Relaxed structures from a DFT study of B on Mg's site next to a vacancy of Mg in MgO (Fm-3m)

They can include metastable forms and reference structures, such as a clean host or a free molecule. Learned potentials proposed many of the starting structures, and made any amorphous part.

A periodic cell (BMg78O80, charge +1), relaxed in HSE06:
159
Lattice="4.2019 8.4039 -8.4039 8.4039 8.4039 4.2019 8.4039 -8.4039 4.2019" pbc="T T T"
O 6.306 6.291 -6.3
Mg 6.241 8.314 -6.323
Mg 4.189 6.349 -6.241
O 6.526 8.509 -4.275
O 8.42 2.111 -4.183
Mg 10.51 2.093 -4.194
Mg 4.188 4.187 -4.211
O 6.318 4.182 -4.199
Mg 8.407 4.198 -4.188
O 10.534 4.183 -4.173
O 4.214 6.175 -4.204
Mg 6.243 6.282 -4.215
O 8.418 6.277 -4.197
Mg 10.531 6.269 -4.194
O 12.614 6.284 -4.187
Mg 8.498 8.302 -4.204
O 10.509 8.416 -4.198
O 8.045 10.414 -4.213
Mg 10.605 10.506 -4.205
O 10.458 12.568 -4.205
O 12.621 0.01 -2.229
Mg 12.614 2.011 -2.206
O 10.473 10.499 -2.15
Mg 6.298 0.023 -2.091
O 8.393 0.024 -2.102
O 2.089 2.101 -2.142
Mg 4.199 2.109 -2.12
O 6.282 2.109 -2.093
Mg 8.377 2.097 -2.103
O 4.186 4.184 -2.084
Mg 6.279 4.204 -2.104
O 8.415 4.19 -2.081
Mg 10.534 4.179 -2.07
O 16.778 4.166 -2.075
O 6.304 6.31 -2.126
Mg 8.405 6.284 -2.101
O 10.523 6.286 -2.094
Mg 12.62 6.335 -2.1
O 14.702 6.344 -2.117
Mg 16.804 6.317 -2.091
Mg 6.24 8.344 -2.143
O 8.398 8.401 -2.111
Mg 10.511 8.397 -2.097
O 12.598 8.421 -2.109
Mg 14.71 8.424 -2.107
O 16.815 8.419 -2.094
Mg 8.426 10.493 -2.117
Mg 12.614 10.512 -2.103
O 14.711 10.512 -2.099
Mg 16.8 10.514 -2.074
Mg 10.501 12.623 -2.106
O 12.599 12.587 -2.127
Mg 14.7 12.604 -2.097
Mg 10.572 -0.005 -2.031
O 10.565 2.094 -2.039
O 12.646 4.11 -2.022
Mg 14.711 4.242 -2.003
O 14.66 1.974 -1.656
B 15.039 1.552 -0.282
Mg 2.109 2.094 -0.137
Mg 6.302 -2.099 0.002
O 8.387 -2.111 -0.004
Mg 10.571 -2.034 -0.005
O 2.111 0.021 -0.006
Mg 4.197 -0.007 0.006
O 6.286 0.013 0.01
Mg 8.37 -0.022 0.001
O 10.376 0.034 0.006
Mg 10.318 2.042 0.003
O 4.155 2.099 0.033
Mg 6.277 2.109 0.003
O 8.338 2.122 0.011
O 10.577 4.136 0.009
Mg 4.182 4.215 0.004
O 6.28 4.203 0.01
Mg 8.375 4.205 0.004
Mg 16.729 4.254 0.005
Mg 12.705 4.362 0.03
O 14.722 4.474 0.004
Mg 6.283 6.302 -0.002
O 8.407 6.288 -0.006
Mg 10.503 6.312 -0.003
Mg 18.91 6.316 0.012
O 12.583 6.367 0.003
Mg 14.731 6.418 0.003
O 16.836 6.35 0.004
Mg 8.387 8.398 -0.017
O 10.487 8.417 -0.014
Mg 12.596 8.433 -0.004
O 14.705 8.444 0
Mg 16.834 8.424 0.017
O 18.917 8.422 -0.006
Mg 10.49 10.512 -0.021
O 12.591 10.507 -0.015
Mg 14.706 10.515 0.001
O 14.037 2.139 0.698
Mg 12.596 -2.047 2.035
Mg 10.568 -0.012 2.039
O 14.67 2.103 2.016
Mg 14.711 4.294 2.045
O 4.214 -4.202 2.108
Mg 6.313 -4.193 2.116
O 8.408 -4.207 2.099
Mg 10.509 -4.182 2.067
Mg 4.205 -2.115 2.101
O 6.307 -2.111 2.108
Mg 8.419 -2.098 2.089
O 10.507 -2.104 2.105
O 4.215 -0.008 2.089
Mg 6.308 -0.014 2.094
O 8.387 0.004 2.115
Mg 4.219 2.082 2.088
O 6.27 2.099 2.141
Mg 8.392 2.091 2.106
O 10.542 2.099 2.052
Mg 6.284 4.207 2.113
O 8.405 4.188 2.095
Mg 10.519 4.195 2.088
O 12.625 4.164 2.076
O 16.785 4.182 2.074
O 6.3 6.298 2.1
Mg 8.399 6.291 2.095
O 10.509 6.297 2.09
Mg 12.604 6.341 2.113
Mg 16.821 6.339 2.108
O 18.908 6.307 2.102
O 14.698 6.355 2.126
O 8.406 8.405 2.087
Mg 10.499 8.396 2.076
O 12.592 8.425 2.103
O 12.625 0.024 2.231
Mg 12.55 2.032 2.225
O 8.453 -6.295 4.192
Mg 8.428 -4.208 4.207
Mg 10.518 -2.093 4.203
O 12.604 -2.115 4.221
Mg 8.431 -0.011 4.189
O 10.5 0.015 4.204
Mg 12.602 -0.02 4.232
O 14.716 0.022 4.2
O 8.426 2.104 4.188
Mg 10.502 2.097 4.219
O 12.62 2.118 4.235
O 16.753 2.1 4.156
Mg 8.412 4.216 4.205
O 10.518 4.192 4.188
Mg 12.612 4.208 4.207
O 14.702 4.18 4.178
Mg 16.805 4.217 4.183
O 18.882 4.182 4.182
O 8.404 6.284 4.182
Mg 10.496 6.287 4.194
O 12.6 6.296 4.198
Mg 8.397 8.376 4.171
O 10.499 -4.25 4.257
Mg 14.688 2.104 4.323
Mg 14.707 -0.01 6.316
O 14.717 2.108 6.332
Mg 16.807 2.106 6.287

A periodic cell (BMg78O80, net moment 1 μB), relaxed in HSE06:
159
Lattice="4.2019 8.4039 -8.4039 8.4039 8.4039 4.2019 8.4039 -8.4039 4.2019" pbc="T T T"
Mg 4.216 8.362 -8.354
O 6.455 6.313 -6.31
Mg 6.253 8.355 -6.311
Mg 8.402 10.497 -6.289
O 8.439 12.609 -6.279
B 3.58 5.684 -5.824
O 4.068 6.172 -4.556
Mg 6.324 6.293 -4.293
O 8.402 2.096 -4.202
Mg 10.52 2.101 -4.204
O 6.273 4.206 -4.208
Mg 8.415 4.201 -4.21
O 10.505 4.202 -4.202
Mg 12.601 4.199 -4.202
O 8.42 6.296 -4.196
Mg 10.506 6.297 -4.202
O 12.614 6.303 -4.197
O 6.269 8.375 -4.215
Mg 8.399 8.399 -4.208
O 10.516 8.386 -4.215
Mg 12.607 8.399 -4.194
O 8.408 10.507 -4.197
O 12.595 10.555 -4.167
O 10.504 12.604 -4.214
Mg 4.159 4.107 -4.116
Mg 10.502 10.466 -4.147
O 6.247 6.297 -2.154
O 8.452 -0.048 -2.099
Mg 10.59 0.024 -2.093
O 12.615 0.153 -2.107
O 2.109 2.09 -2.085
Mg 4.189 2.076 -2.086
O 6.305 2.091 -2.113
Mg 8.414 2.092 -2.111
O 10.49 2.122 -2.098
Mg 12.618 2.138 -2.112
O 14.728 2.123 -2.095
O 4.211 4.219 -2.085
Mg 6.305 4.201 -2.119
O 8.393 4.204 -2.112
Mg 10.501 4.206 -2.106
O 12.604 4.213 -2.101
Mg 14.71 4.201 -2.09
Mg 8.393 6.304 -2.12
O 10.504 6.295 -2.101
Mg 12.607 6.299 -2.094
O 14.724 6.302 -2.086
Mg 16.821 6.303 -2.076
Mg 6.295 8.405 -2.127
O 8.382 8.386 -2.114
Mg 10.49 8.374 -2.097
O 12.62 8.384 -2.1
Mg 14.705 8.41 -2.09
O 16.807 8.407 -2.089
O 10.514 10.386 -2.116
Mg 12.535 10.465 -2.101
O 14.659 10.55 -2.095
Mg 16.809 10.514 -2.099
Mg 8.456 10.558 -2.108
Mg 14.73 12.691 -2.092
O 12.563 12.912 -2.07
Mg 12.592 0.027 -0.087
Mg 10.487 10.558 -0.056
Mg 6.301 -2.113 -0.008
O 8.412 -2.104 -0.018
O 2.106 0.002 -0.001
Mg 4.196 -0.01 0.009
O 6.317 0.003 -0.003
Mg 8.41 0 -0.011
O 10.509 -0.025 0
Mg 2.093 2.085 0.014
O 4.214 2.105 0.003
Mg 6.305 2.085 -0.019
O 8.401 2.098 -0.006
Mg 10.502 2.11 0
O 12.592 2.12 0.013
Mg 14.699 2.097 -0.002
Mg 4.192 4.189 0.005
O 6.301 4.203 -0.038
Mg 8.412 4.2 -0.025
O 10.492 4.205 0.001
Mg 12.598 4.207 0.004
O 14.689 4.209 -0.01
Mg 6.304 6.318 -0.016
O 8.385 6.298 -0.021
Mg 10.503 6.306 -0.001
O 12.605 6.303 -0.001
Mg 14.697 6.303 0.008
O 16.862 6.293 0.035
Mg 18.992 6.335 0.013
Mg 8.406 8.419 -0.018
O 10.502 8.395 0.001
Mg 12.592 8.397 0.003
O 14.715 8.403 0.001
Mg 16.827 8.395 0.015
O 18.917 8.393 0.016
O 12.601 10.508 -0.018
Mg 14.709 10.504 -0.012
O 10.514 -4.192 0.147
Mg 10.413 -2.14 0.091
Mg 16.77 4.198 0.056
Mg 6.304 4.2 1.963
Mg 6.316 -4.212 2.089
O 8.395 -4.195 2.113
Mg 10.483 -4.225 2.138
Mg 4.239 -2.089 2.088
O 6.318 -2.1 2.094
Mg 8.389 -2.111 2.118
O 10.522 -2.086 2.125
O 4.229 0.02 2.104
Mg 6.308 0.003 2.101
O 8.409 0.005 2.106
Mg 10.505 0.01 2.105
O 12.591 -0.046 2.058
O 6.312 2.131 2.118
Mg 8.4 2.111 2.114
O 10.493 2.105 2.108
Mg 12.597 2.097 2.095
O 14.683 2.082 2.092
O 8.373 4.193 2.094
Mg 10.502 4.217 2.107
O 12.59 4.201 2.107
Mg 14.674 4.189 2.107
O 16.689 4.211 2.086
Mg 16.773 6.232 2.099
O 6.293 6.276 2.095
Mg 8.414 6.321 2.072
O 10.511 6.3 2.083
Mg 12.591 6.308 2.11
O 14.693 6.314 2.095
O 19.213 6.263 2.132
O 8.395 8.416 2.076
Mg 10.492 8.406 2.097
O 12.608 8.409 2.098
Mg 14.709 8.392 2.097
Mg 12.594 -2.106 2.203
Mg 16.864 4.184 4.144
O 8.405 6.307 4.06
O 8.405 -6.284 4.189
O 10.515 -4.195 4.218
Mg 10.499 -2.096 4.229
O 12.606 -2.101 4.226
O 10.504 0.01 4.212
Mg 12.603 0.012 4.216
O 14.692 -0.008 4.192
Mg 10.493 2.121 4.221
O 12.592 2.094 4.2
Mg 14.712 2.106 4.189
O 16.806 2.104 4.189
O 10.489 4.21 4.22
Mg 12.603 4.212 4.208
O 14.699 4.198 4.205
Mg 8.432 4.286 4.215
O 12.624 6.305 4.187
Mg 10.459 6.319 4.253
Mg 14.72 0.008 6.304
O 14.706 2.092 6.3
Mg 16.815 2.098 6.301
O 12.623 4.187 6.306

A periodic cell (BMg78O80, charge -1), relaxed in HSE06:
159
Lattice="4.2019 8.4039 -8.4039 8.4039 8.4039 4.2019 8.4039 -8.4039 4.2019" pbc="T T T"
Mg 4.205 8.346 -8.355
O 6.453 6.314 -6.306
Mg 6.256 8.357 -6.311
Mg 8.411 10.507 -6.29
B 3.584 5.685 -5.806
O 4.075 6.177 -4.533
Mg 6.326 6.295 -4.289
O 10.515 12.615 -4.345
O 8.403 2.094 -4.2
Mg 10.519 2.092 -4.203
O 6.277 4.204 -4.201
Mg 8.412 4.2 -4.207
O 10.503 4.202 -4.201
Mg 12.602 4.199 -4.201
O 8.421 6.297 -4.194
Mg 10.506 6.304 -4.202
O 12.611 6.304 -4.198
O 6.271 8.377 -4.213
Mg 8.413 8.414 -4.207
O 10.515 8.391 -4.213
Mg 12.595 8.413 -4.195
O 8.405 10.506 -4.196
O 12.602 10.544 -4.166
Mg 12.539 12.685 -4.198
Mg 4.162 4.106 -4.111
Mg 10.508 10.583 -4.139
O 6.248 6.297 -2.152
O 8.452 -0.052 -2.098
Mg 10.592 0.008 -2.1
O 12.617 0.152 -2.105
O 2.108 2.088 -2.085
Mg 4.189 2.074 -2.081
O 6.306 2.091 -2.109
Mg 8.415 2.089 -2.107
O 10.492 2.118 -2.102
Mg 12.621 2.135 -2.112
O 14.725 2.118 -2.097
O 4.213 4.217 -2.081
Mg 6.306 4.201 -2.106
O 8.393 4.203 -2.11
Mg 10.502 4.205 -2.105
O 12.606 4.213 -2.105
Mg 14.726 4.201 -2.085
Mg 8.393 6.306 -2.118
O 10.506 6.296 -2.103
Mg 12.609 6.3 -2.095
O 14.719 6.307 -2.089
Mg 16.826 6.295 -2.081
Mg 6.297 8.408 -2.126
O 8.38 8.386 -2.113
Mg 10.49 8.383 -2.104
O 12.622 8.383 -2.097
Mg 14.704 8.409 -2.09
O 16.8 8.412 -2.091
O 10.515 10.374 -2.096
Mg 12.527 10.467 -2.099
O 14.656 10.55 -2.09
Mg 16.805 10.512 -2.098
Mg 8.464 10.568 -2.107
Mg 14.714 12.693 -2.097
O 12.573 12.917 -2.042
Mg 12.595 0.028 -0.086
Mg 10.487 10.555 -0.057
Mg 6.298 -2.113 -0.007
O 8.41 -2.104 -0.014
O 2.103 -0.001 -0.001
Mg 4.194 -0.011 0.01
O 6.315 -0.006 -0.009
Mg 8.408 0 -0.011
O 10.509 -0.025 0.001
Mg 2.093 2.084 0.015
O 4.207 2.099 -0.004
Mg 6.305 2.092 -0.002
O 8.408 2.09 -0.016
Mg 10.502 2.11 -0.003
O 12.594 2.12 0.011
Mg 14.712 2.112 -0.002
Mg 4.2 4.189 0.02
O 6.301 4.204 -0.02
Mg 8.405 4.2 -0.012
O 10.502 4.205 -0.011
Mg 12.602 4.207 0.003
O 14.692 4.208 -0.008
Mg 18.988 6.237 0.003
Mg 6.303 6.312 -0.003
O 8.391 6.304 -0.03
Mg 10.503 6.305 -0.002
O 12.607 6.302 -0.002
Mg 14.71 6.29 0.007
O 16.85 6.3 0.035
Mg 8.405 8.418 -0.019
O 10.504 8.39 0.005
Mg 12.592 8.394 0.003
O 14.715 8.403 0.004
Mg 16.834 8.383 0.015
O 18.916 8.381 0.018
O 12.604 10.506 -0.012
Mg 14.71 10.502 -0.009
Mg 10.412 -2.139 0.092
Mg 16.885 4.203 0.064
O 10.514 -4.193 0.155
Mg 6.312 -4.213 2.09
O 8.391 -4.195 2.114
Mg 10.483 -4.226 2.142
Mg 4.236 -2.086 2.089
O 6.315 -2.1 2.096
Mg 8.386 -2.108 2.119
O 10.519 -2.086 2.125
O 4.223 0.018 2.103
Mg 6.306 0.018 2.108
O 8.412 0.001 2.103
Mg 10.502 0.013 2.106
O 12.59 -0.045 2.057
O 6.313 2.093 2.081
Mg 8.393 2.119 2.108
O 10.497 2.1 2.105
Mg 12.596 2.099 2.094
O 14.678 2.082 2.093
Mg 6.305 4.202 2.074
O 8.417 4.193 2.054
Mg 10.489 4.217 2.109
O 12.588 4.2 2.108
Mg 14.681 4.188 2.099
O 16.675 4.211 2.106
Mg 16.772 6.223 2.099
O 6.292 6.321 2.058
Mg 8.407 6.312 2.066
O 10.515 6.303 2.08
Mg 12.59 6.306 2.109
O 14.688 6.314 2.097
O 8.398 8.419 2.074
Mg 10.489 8.401 2.099
O 12.608 8.407 2.098
Mg 14.709 8.39 2.099
Mg 12.594 -2.106 2.198
O 19.22 6.271 2.159
Mg 16.861 4.184 4.143
O 8.409 6.311 4.055
O 8.403 -6.286 4.188
O 10.506 -4.196 4.21
Mg 10.497 -2.095 4.228
O 12.598 -2.094 4.217
O 10.502 0.012 4.211
Mg 12.602 0.012 4.215
O 14.69 0.001 4.183
Mg 10.482 2.129 4.22
O 12.588 2.096 4.201
Mg 14.709 2.105 4.188
O 16.804 2.104 4.195
O 10.477 4.209 4.224
Mg 12.595 4.212 4.208
O 14.689 4.197 4.213
O 12.62 6.303 4.189
Mg 10.444 6.307 4.253
O 12.601 -4.197 6.291
Mg 14.719 -0.007 6.307
O 14.702 2.09 6.303
Mg 16.813 2.094 6.302
O 12.618 4.187 6.31

A periodic cell (BMg78O80, charge +1), relaxed in DD-r2SCAN (33.3% exact exchange):
159
Lattice="4.1658 8.3316 -8.3316 8.3316 8.3316 4.1658 8.3316 -8.3316 4.1658" pbc="T T T"
Mg 6.189 8.239 -6.269
O 8.344 4.163 -6.241
O 6.253 6.234 -6.246
Mg 4.154 6.292 -6.186
Mg 10.42 2.072 -4.157
Mg 4.154 4.149 -4.173
O 6.264 4.145 -4.162
Mg 8.335 4.16 -4.152
O 4.179 6.121 -4.167
Mg 6.19 6.23 -4.178
O 8.346 6.222 -4.16
Mg 10.44 6.214 -4.158
O 12.505 6.228 -4.15
Mg 8.426 8.229 -4.167
O 10.42 8.341 -4.161
O 6.468 8.433 -4.239
O 7.982 10.325 -4.175
Mg 10.509 10.413 -4.168
O 10.369 12.459 -4.168
O 8.348 2.09 -4.146
O 10.443 4.145 -4.137
O 12.514 0.009 -2.207
Mg 12.505 1.993 -2.185
Mg 6.245 0.02 -2.073
O 8.322 0.021 -2.083
O 2.071 2.08 -2.121
Mg 4.164 2.089 -2.1
O 6.229 2.089 -2.074
Mg 8.307 2.076 -2.084
O 4.151 4.146 -2.065
Mg 10.442 4.141 -2.053
O 16.637 4.129 -2.058
Mg 6.227 4.166 -2.085
O 8.343 4.152 -2.063
Mg 8.333 6.228 -2.082
O 10.432 6.23 -2.075
O 6.252 6.253 -2.105
Mg 12.512 6.275 -2.081
O 14.576 6.284 -2.097
Mg 16.661 6.259 -2.072
Mg 6.187 8.27 -2.124
O 8.325 8.328 -2.093
Mg 10.422 8.322 -2.077
O 12.491 8.345 -2.09
Mg 14.584 8.349 -2.088
O 16.67 8.344 -2.075
Mg 8.354 10.402 -2.096
O 10.384 10.406 -2.129
Mg 12.506 10.419 -2.084
O 14.584 10.419 -2.08
Mg 16.656 10.42 -2.055
Mg 10.412 12.512 -2.085
O 12.491 12.477 -2.106
Mg 14.574 12.493 -2.078
Mg 10.48 -0.009 -2.014
O 10.472 2.074 -2.022
O 12.537 4.074 -2.006
Mg 14.586 4.202 -1.987
O 14.539 1.959 -1.652
B 14.91 1.54 -0.282
Mg 2.091 2.073 -0.129
Mg 6.248 -2.083 0.003
O 8.316 -2.095 -0.002
Mg 10.48 -2.019 -0.003
O 2.093 0.018 -0.005
Mg 4.162 -0.01 0.006
O 6.232 0.01 0.011
Mg 8.298 -0.024 0.002
O 10.289 0.032 0.007
Mg 10.232 2.022 0.004
O 4.121 2.078 0.032
Mg 6.224 2.088 0.003
O 8.267 2.1 0.012
O 10.486 4.098 0.011
Mg 4.148 4.176 0.004
O 6.228 4.164 0.01
Mg 8.304 4.166 0.005
Mg 16.589 4.214 0.006
Mg 12.597 4.318 0.031
O 14.597 4.426 0.005
Mg 6.231 6.246 -0.002
O 8.335 6.232 -0.005
Mg 10.413 6.254 -0.001
O 12.477 6.307 0.004
O 16.69 6.291 0.004
Mg 18.748 6.258 0.013
Mg 14.605 6.357 0.004
Mg 8.316 8.323 -0.015
O 10.398 8.341 -0.013
Mg 16.689 8.349 0.017
O 18.754 8.346 -0.004
Mg 12.489 8.357 -0.003
O 14.579 8.368 0.001
Mg 10.401 10.419 -0.019
O 12.483 10.413 -0.013
Mg 14.58 10.422 0.002
O 10.39 12.476 -0.017
O 13.91 2.118 0.695
Mg 12.489 -2.032 2.019
Mg 10.477 -0.016 2.023
O 10.449 2.079 2.038
O 14.542 2.085 1.999
Mg 14.586 4.253 2.03
Mg 6.259 -4.161 2.098
O 8.336 -4.173 2.083
Mg 10.419 -4.149 2.053
Mg 4.169 -2.1 2.083
O 6.253 -2.095 2.091
Mg 8.347 -2.083 2.073
O 10.416 -2.088 2.089
O 4.178 -0.009 2.074
Mg 6.255 -0.016 2.077
O 8.316 0.001 2.097
Mg 4.184 2.064 2.069
O 6.217 2.078 2.123
Mg 8.321 2.07 2.09
O 8.333 4.15 2.078
O 12.517 4.127 2.061
O 16.642 4.143 2.059
Mg 6.232 4.169 2.094
Mg 10.428 4.157 2.073
O 6.246 6.241 2.083
Mg 8.327 6.235 2.078
O 10.419 6.24 2.073
O 18.746 6.249 2.084
Mg 12.497 6.282 2.095
O 14.572 6.296 2.108
Mg 16.677 6.28 2.091
O 8.334 8.33 2.069
Mg 10.41 8.322 2.06
O 12.485 8.349 2.086
O 12.517 0.022 2.211
Mg 12.441 2.014 2.205
O 16.611 2.08 4.122
O 14.576 4.142 4.143
Mg 16.662 4.179 4.15
O 8.332 6.229 4.148
Mg 8.325 8.302 4.135
O 8.379 -6.244 4.157
Mg 8.355 -4.174 4.172
O 10.409 -4.215 4.22
Mg 10.428 -2.078 4.168
O 12.496 -2.098 4.185
Mg 8.359 -0.013 4.155
O 10.411 0.011 4.169
Mg 12.494 -0.022 4.197
O 14.59 0.02 4.163
O 8.352 2.083 4.154
Mg 10.411 2.076 4.183
O 12.511 2.097 4.199
Mg 8.339 4.177 4.17
O 10.427 4.154 4.153
Mg 12.503 4.169 4.172
Mg 10.406 6.231 4.159
O 12.492 6.239 4.163
Mg 14.562 2.083 4.282
Mg 16.663 2.085 6.234
Mg 14.581 -0.012 6.262
O 14.591 2.087 6.277

A periodic cell (BMg78O80, net moment 1 μB), relaxed in DD-r2SCAN (33.3% exact exchange):
159
Lattice="4.1658 8.3316 -8.3316 8.3316 8.3316 4.1658 8.3316 -8.3316 4.1658" pbc="T T T"
Mg 4.182 8.294 -8.284
O 6.394 6.258 -6.255
Mg 6.201 8.284 -6.257
Mg 8.331 10.408 -6.233
O 8.371 12.501 -6.221
B 3.55 5.636 -5.778
O 4.035 6.12 -4.514
Mg 6.267 6.239 -4.255
O 8.33 2.079 -4.166
Mg 10.429 2.084 -4.168
O 6.218 4.169 -4.172
Mg 8.342 4.165 -4.173
O 10.415 4.166 -4.166
Mg 12.494 4.164 -4.166
O 8.347 6.242 -4.16
Mg 10.416 6.243 -4.166
O 12.506 6.249 -4.16
O 6.217 8.304 -4.178
Mg 8.326 8.326 -4.171
O 10.425 8.313 -4.179
Mg 12.499 8.327 -4.157
O 8.336 10.418 -4.161
O 10.417 12.499 -4.156
Mg 4.125 4.072 -4.082
Mg 10.411 10.364 -4.108
O 12.486 10.466 -4.132
O 8.379 -0.046 -2.081
Mg 10.497 0.025 -2.075
O 12.505 0.147 -2.089
O 2.091 2.073 -2.068
Mg 4.153 2.059 -2.068
O 6.251 2.074 -2.094
Mg 8.341 2.075 -2.092
O 10.401 2.103 -2.08
Mg 12.509 2.119 -2.093
O 14.601 2.105 -2.076
O 4.175 4.182 -2.068
Mg 6.251 4.165 -2.101
O 8.321 4.167 -2.094
Mg 10.412 4.17 -2.088
O 12.496 4.177 -2.083
Mg 14.584 4.166 -2.072
O 6.195 6.243 -2.135
O 10.413 6.241 -2.083
Mg 12.499 6.245 -2.076
O 14.597 6.248 -2.068
Mg 16.676 6.248 -2.058
Mg 8.321 6.25 -2.102
Mg 6.242 8.334 -2.108
O 8.31 8.314 -2.095
Mg 10.401 8.303 -2.076
O 12.512 8.313 -2.082
Mg 14.578 8.338 -2.072
O 16.663 8.335 -2.072
O 10.423 10.296 -2.097
Mg 12.426 10.383 -2.081
Mg 8.384 10.469 -2.088
O 14.534 10.459 -2.078
Mg 14.604 12.58 -2.074
O 12.453 12.793 -2.053
Mg 12.485 0.024 -0.085
Mg 10.397 10.466 -0.057
Mg 6.248 -2.094 -0.008
O 8.338 -2.084 -0.015
O 2.089 0.003 -0.002
Mg 4.16 -0.008 0.009
O 6.262 0.004 -0.002
Mg 8.338 0 -0.01
O 10.418 -0.026 0
Mg 2.077 2.069 0.013
O 4.178 2.089 0.005
Mg 6.251 2.067 -0.018
O 8.329 2.08 -0.005
Mg 10.412 2.092 0
O 12.484 2.101 0.011
Mg 14.571 2.078 -0.001
Mg 4.156 4.154 0.005
O 6.247 4.167 -0.04
Mg 8.342 4.165 -0.024
O 10.403 4.169 0.001
Mg 12.49 4.171 0.004
O 14.561 4.172 -0.009
O 8.314 6.244 -0.02
O 12.496 6.249 0
O 16.718 6.238 0.034
Mg 6.25 6.265 -0.017
Mg 10.413 6.252 -0.001
Mg 14.571 6.25 0.009
Mg 18.828 6.294 0.011
Mg 8.334 8.346 -0.018
O 10.412 8.322 0.003
Mg 12.484 8.326 0.003
O 14.589 8.331 0.001
Mg 16.68 8.325 0.015
O 18.754 8.324 0.015
O 12.494 10.416 -0.016
Mg 14.582 10.413 -0.011
O 10.425 -4.154 0.142
Mg 10.322 -2.121 0.088
Mg 16.614 4.161 0.059
Mg 6.252 4.166 1.936
O 12.483 -0.045 2.041
Mg 6.261 -4.175 2.071
O 8.324 -4.159 2.095
Mg 10.394 -4.188 2.119
Mg 4.202 -2.071 2.07
O 6.263 -2.081 2.077
Mg 8.317 -2.092 2.099
O 10.431 -2.069 2.106
O 4.191 0.02 2.086
Mg 6.254 0.003 2.083
O 8.336 0.006 2.088
Mg 10.414 0.01 2.087
O 6.258 2.117 2.104
Mg 8.328 2.094 2.096
O 10.404 2.086 2.09
Mg 12.49 2.079 2.077
O 14.556 2.065 2.074
O 8.3 4.159 2.078
Mg 10.413 4.18 2.087
O 12.483 4.165 2.088
Mg 14.549 4.154 2.091
O 16.545 4.174 2.069
O 6.241 6.221 2.08
O 10.42 6.246 2.067
Mg 16.636 6.177 2.082
O 19.039 6.208 2.113
Mg 8.342 6.266 2.055
Mg 12.484 6.254 2.091
O 14.568 6.26 2.078
O 8.323 8.343 2.061
Mg 10.403 8.334 2.079
O 12.501 8.337 2.081
Mg 14.584 8.32 2.08
Mg 12.485 -2.088 2.178
O 8.331 6.251 4.031
Mg 16.717 4.149 4.107
O 8.334 -6.23 4.154
O 10.425 -4.159 4.182
Mg 10.409 -2.078 4.192
O 12.498 -2.084 4.189
O 10.414 0.01 4.175
Mg 12.495 0.01 4.178
O 14.566 -0.008 4.156
Mg 10.404 2.101 4.183
O 12.485 2.076 4.164
Mg 14.586 2.088 4.153
O 16.661 2.085 4.155
Mg 8.374 4.248 4.177
O 10.402 4.174 4.183
Mg 12.496 4.176 4.172
O 14.571 4.162 4.171
Mg 10.373 6.267 4.215
O 12.515 6.252 4.153
Mg 14.593 0.008 6.248
O 14.579 2.075 6.246
Mg 16.671 2.081 6.246
Mg 12.498 2.092 6.25
O 12.514 4.153 6.253
